Relaxed structures: Pnma Cd2GeAs4(001) on Fm-3m Rb2TeCl6(100)

1 cell of Cd2GeAs4(001) on 1 of Rb2TeCl6(100), with [100] along [011]; the film is strained by −0.8% and −3.3% in the plane and +2.1% along its normal. The learned potential PET-MAD placed the film on the substrate, for up to three pairs of terminations. DFT then relaxed up to 6 Å on each side of the interface, with the rest of the substrate held and the rest of the film rigid, and the same atoms of each slab alone.

The interface (32 As, 16 Cd, 24 Cl, 8 Ge, 8 Rb and 4 Te atoms), relaxed in r2SCAN+rVV10:
92
Lattice="7.1728 0 0 0 7.1728 0 0 0 60.48" pbc="T T F"
Cl 3.582 3.591 7.158
Rb 3.583 0.004 7.757
Te 3.588 3.587 9.755
Cl 1.797 1.772 9.855
Cl 5.373 1.769 9.855
Cl 1.802 5.398 9.859
Cl 5.374 5.399 9.855
Rb 0.004 3.582 12.338
Cl 3.589 3.584 12.292
Cl 0 7.171 12.377
Rb 3.587 7.17 12.425
Te 0 0 14.928
Cl 1.796 1.796 14.928
Cl 5.376 1.796 14.928
Cl 1.796 5.376 14.928
Cl 5.376 5.376 14.928
Cl 0 0 17.469
Rb 3.586 0 17.464
Rb 0 3.586 17.464
Cl 3.586 3.586 17.46
Cl 1.79 1.79 20
Cl 5.383 1.79 20
Te 3.586 3.586 20
Cl 1.79 5.383 20
Cl 5.383 5.383 20
Rb 0.031 3.583 22.515
Cl 3.58 3.587 22.533
Cl 0.149 7.164 22.643
Rb 3.648 7.169 22.592
Cl 5.445 1.782 24.909
Cl 5.442 5.385 24.916
Cl 1.828 1.813 25.045
Cl 1.825 5.348 25.055
Te 0.093 7.169 25.111
Rb 6.895 3.581 27.166
Cl 0.322 0.01 27.873
As 4.04 1.727 28.937
As 4.04 5.472 28.937
Cd 1.612 1.638 29.949
Cd 1.609 5.561 29.943
As 5.071 0.013 30.33
Ge 4.734 3.6 30.307
As 7.143 3.599 30.758
As 1.442 0.013 32.087
As 3.496 3.596 32.441
Ge 3.81 0.011 32.461
Cd 0.105 2.068 33.094
Cd 0.086 5.136 33.077
As 4.689 1.904 33.684
As 4.676 5.292 33.691
As 1.109 1.905 35.589
As 1.055 5.325 35.583
Cd 3.72 1.98 36.175
Cd 3.647 5.253 36.164
Ge 0.208 0.04 36.834
As 7.088 3.604 36.848
As 5.034 0.011 37.386
As 3.637 3.629 38.372
As 1.576 0.011 38.899
Ge 1.285 3.575 38.916
Cd 4.954 1.665 39.586
Cd 5.025 5.561 39.595
As 0.392 1.713 40.168
As 0.443 5.464 40.169
As 3.984 1.717 42.086
As 4.034 5.474 42.087
Cd 1.37 1.658 42.666
Cd 1.441 5.554 42.662
As 5.178 0.021 43.35
Ge 4.878 3.583 43.333
As 0.054 3.624 43.879
As 1.456 0.011 44.865
Ge 3.805 0.051 45.414
As 3.508 3.613 45.399
Cd 0.136 1.974 46.08
Cd 0.059 5.252 46.083
As 4.696 1.914 46.664
As 4.642 5.334 46.666
As 1.085 5.308 48.542
As 1.098 1.89 48.555
Cd 3.675 2.021 49.133
Cd 3.656 5.195 49.145
Ge 0.257 0.01 49.8
As 7.078 3.599 49.787
As 5.059 0.017 50.195
As 3.531 3.601 51.396
As 1.509 0.015 51.945
Ge 1.157 3.598 51.94
Cd 5.272 1.784 52.2
Cd 5.266 5.419 52.201
As 0.462 1.736 53.317
As 0.459 5.464 53.307

The strained slab of Pnma Cd2GeAs4(001) alone (32 As, 16 Cd and 8 Ge atoms), relaxed in r2SCAN+rVV10:
56
Lattice="7.1728 0 0 0 7.1728 0 0 0 38.4" pbc="T T F"
As 4.103 1.708 6.984
As 4.102 5.488 6.985
Cd 1.743 1.718 8.117
Cd 1.741 5.476 8.117
Ge 4.816 3.598 8.326
As 5.135 0.012 8.386
As 0.019 3.596 8.856
As 1.507 0.012 10.176
Ge 3.876 0.009 10.536
As 3.571 3.594 10.473
Cd 0.15 2.075 11.174
Cd 0.132 5.126 11.157
As 4.736 1.908 11.753
As 4.724 5.284 11.76
As 1.159 1.9 13.659
As 1.105 5.321 13.653
Cd 3.77 1.976 14.246
Cd 3.697 5.249 14.234
Ge 0.259 0.036 14.904
As 7.139 3.6 14.919
As 5.084 0.006 15.457
As 3.687 3.625 16.443
As 1.626 0.007 16.97
Ge 1.335 3.571 16.986
Cd 5.004 1.661 17.656
Cd 5.075 5.557 17.666
As 0.442 1.709 18.239
As 0.493 5.459 18.24
As 4.034 1.713 20.156
As 4.085 5.469 20.158
Cd 1.42 1.654 20.736
Cd 1.492 5.55 20.732
As 5.228 0.017 21.421
Ge 4.928 3.578 21.404
As 0.104 3.619 21.949
As 1.506 0.006 22.935
Ge 3.855 0.047 23.484
As 3.558 3.608 23.47
Cd 0.186 1.97 24.151
Cd 0.109 5.247 24.154
As 4.746 1.909 24.735
As 4.692 5.33 24.736
As 1.148 1.886 26.626
As 1.135 5.303 26.613
Cd 3.725 2.017 27.204
Cd 3.706 5.19 27.215
Ge 0.307 0.006 27.87
As 7.128 3.594 27.858
As 5.109 0.012 28.266
As 3.581 3.596 29.466
As 1.559 0.01 30.015
Ge 1.207 3.593 30.011
Cd 5.322 1.779 30.271
Cd 5.316 5.415 30.271
As 0.512 1.731 31.387
As 0.509 5.459 31.378
